Relaxed structures: Fm-3m Pt(110) on I4/mmm Sm2O2Te(103)

6 cells of Pt(110) on 2 of Sm2O2Te(103), with [001] along [010]; the film is strained by +4.4% and +1.4% in the plane and −2.6% along its normal. The learned potential PET-MAD placed the film on the substrate, for up to three pairs of terminations. DFT then relaxed up to 6 Å on each side of the interface, with the rest of the substrate held and the rest of the film rigid, and the same atoms of each slab alone.

The interface (O28Pt54Sm28Te14), relaxed in r2SCAN+rVV10:
124
Lattice="3.9914 0 0 0 17.437 0 0 0 44.8" pbc="T T F"
O 1.997 3.947 7.132
O 0.002 12.665 7.132
Te 1.985 7.798 7.737
Te 3.98 16.517 7.737
Sm 3.99 4.696 7.828
Sm 1.994 13.415 7.828
Sm 1.995 1.825 7.854
Sm 3.99 10.543 7.854
O 0 2.618 8.496
O 1.996 11.336 8.496
O 1.996 1.351 9.964
O 0 10.069 9.964
Te 2.002 5.001 10.53
Sm 3.989 7.877 10.485
Te 0.006 13.719 10.53
Sm 1.993 16.595 10.485
Sm 3.99 2.073 10.688
Sm 1.994 10.791 10.688
O 1.996 8.667 11.279
O 0 17.386 11.279
O 0 7.29 12.631
O 1.996 16.008 12.631
Sm 0 5.093 13.301
Sm 1.996 13.812 13.301
Te 1.996 2.245 13.356
Sm 1.996 8.116 13.411
Te 0 10.964 13.356
Sm 0 16.834 13.411
O 1.996 5.919 14.081
O 0 14.638 14.081
O 0 4.549 15.532
O 1.996 13.267 15.532
Sm 0 2.352 16.202
Sm 1.996 11.071 16.202
Sm 1.996 5.375 16.313
Te 0 8.223 16.257
Sm 0 14.094 16.313
Te 1.996 16.941 16.257
O 1.996 3.178 16.983
O 0 11.897 16.983
O 0 1.808 18.433
O 1.996 10.526 18.433
Sm 1.996 8.33 19.104
Sm 0 17.048 19.104
Sm 1.996 2.634 19.214
Te 0 5.482 19.159
Sm 0 11.353 19.214
Te 1.996 14.2 19.159
O 1.996 0.437 19.884
O 0 9.156 19.884
O 2.025 7.815 21.339
O 3.962 16.533 21.34
Sm 2.05 5.602 21.998
Sm 3.938 14.321 21.998
Te 0.026 2.705 22.092
Sm 0.026 8.629 22.109
Te 1.97 11.424 22.092
Sm 1.97 17.348 22.109
O 0.057 6.455 22.74
O 1.94 15.173 22.74
O 2.066 5.075 24.176
O 3.922 13.793 24.176
Sm 1.953 2.874 24.928
Sm 0.044 11.593 24.928
Sm 0.107 5.909 24.996
Sm 1.891 14.628 24.997
Te 3.709 0.003 25.075
Te 2.281 8.722 25.076
O 3.971 3.723 25.524
O 2.018 12.441 25.524
Pt 3.093 1.266 27.338
Pt 2.875 7.207 27.301
Pt 2.898 9.984 27.338
Pt 3.115 15.926 27.3
Pt 3.083 4.089 27.394
Pt 2.907 12.807 27.395
Pt 0.968 5.696 28.463
Pt 1.032 14.415 28.463
Pt 1.081 2.719 28.591
Pt 0.895 8.578 28.615
Pt 0.918 11.437 28.591
Pt 1.105 17.297 28.614
Pt 3.043 1.376 29.984
Pt 2.959 4.305 29.955
Pt 2.953 7.144 29.951
Pt 2.948 10.095 29.984
Pt 3.034 13.024 29.955
Pt 3.039 15.863 29.951
Pt 0.997 2.852 31.314
Pt 0.975 5.742 31.279
Pt 0.984 8.643 31.319
Pt 1.004 11.57 31.313
Pt 1.026 14.461 31.279
Pt 1.017 17.362 31.319
Pt 2.996 1.371 32.663
Pt 2.996 4.277 32.663
Pt 2.996 7.184 32.663
Pt 2.996 10.09 32.663
Pt 2.996 12.996 32.663
Pt 2.996 15.902 32.663
Pt 1 2.825 33.987
Pt 1 5.731 33.987
Pt 1 8.637 33.987
Pt 1 11.543 33.987
Pt 1 14.449 33.987
Pt 1 17.356 33.987
Pt 2.998 1.373 35.311
Pt 2.998 4.279 35.311
Pt 2.998 7.185 35.311
Pt 2.998 10.091 35.311
Pt 2.998 12.998 35.311
Pt 2.998 15.904 35.311
Pt 1.008 2.827 36.817
Pt 1.008 5.733 36.817
Pt 1.008 8.639 36.817
Pt 1.008 11.545 36.817
Pt 1.008 14.451 36.817
Pt 1.008 17.357 36.817
Pt 3.005 1.372 37.908
Pt 3.005 4.278 37.908
Pt 3.005 7.185 37.908
Pt 3.005 10.091 37.908
Pt 3.005 12.997 37.908
Pt 3.005 15.903 37.908

The strained slab of Fm-3m Pt(110) alone (Pt54), relaxed in r2SCAN+rVV10:
54
Lattice="3.9914 0 0 0 17.437 0 0 0 24" pbc="T T F"
Pt 3.014 1.377 6.761
Pt 3.014 4.285 6.761
Pt 3.014 7.191 6.761
Pt 3.014 10.096 6.761
Pt 3.014 13.004 6.761
Pt 3.014 15.91 6.761
Pt 1.016 2.828 7.837
Pt 1.016 5.734 7.837
Pt 1.016 8.64 7.838
Pt 1.016 11.547 7.837
Pt 1.016 14.453 7.837
Pt 1.016 17.359 7.839
Pt 3.004 1.364 9.36
Pt 3.004 4.27 9.36
Pt 3.004 7.176 9.36
Pt 3.004 10.083 9.36
Pt 3.004 12.989 9.36
Pt 3.004 15.895 9.36
Pt 1.007 2.816 10.643
Pt 1.007 5.722 10.643
Pt 1.007 8.628 10.644
Pt 1.007 11.534 10.643
Pt 1.007 14.441 10.643
Pt 1.007 17.347 10.644
Pt 3.003 1.364 12.015
Pt 3.003 4.27 12.015
Pt 3.003 7.177 12.015
Pt 3.003 10.083 12.015
Pt 3.003 12.989 12.015
Pt 3.003 15.895 12.015
Pt 1.008 2.818 13.34
Pt 1.008 5.724 13.34
Pt 1.008 8.63 13.34
Pt 1.008 11.536 13.34
Pt 1.008 14.443 13.34
Pt 1.008 17.349 13.34
Pt 3.005 1.366 14.664
Pt 3.005 4.272 14.664
Pt 3.005 7.178 14.664
Pt 3.005 10.084 14.664
Pt 3.005 12.991 14.664
Pt 3.005 15.897 14.664
Pt 1.016 2.82 16.17
Pt 1.016 5.726 16.17
Pt 1.016 8.632 16.17
Pt 1.016 11.538 16.17
Pt 1.016 14.444 16.17
Pt 1.016 17.351 16.17
Pt 3.013 1.365 17.261
Pt 3.013 4.271 17.261
Pt 3.013 7.178 17.261
Pt 3.013 10.084 17.261
Pt 3.013 12.99 17.261
Pt 3.013 15.896 17.261
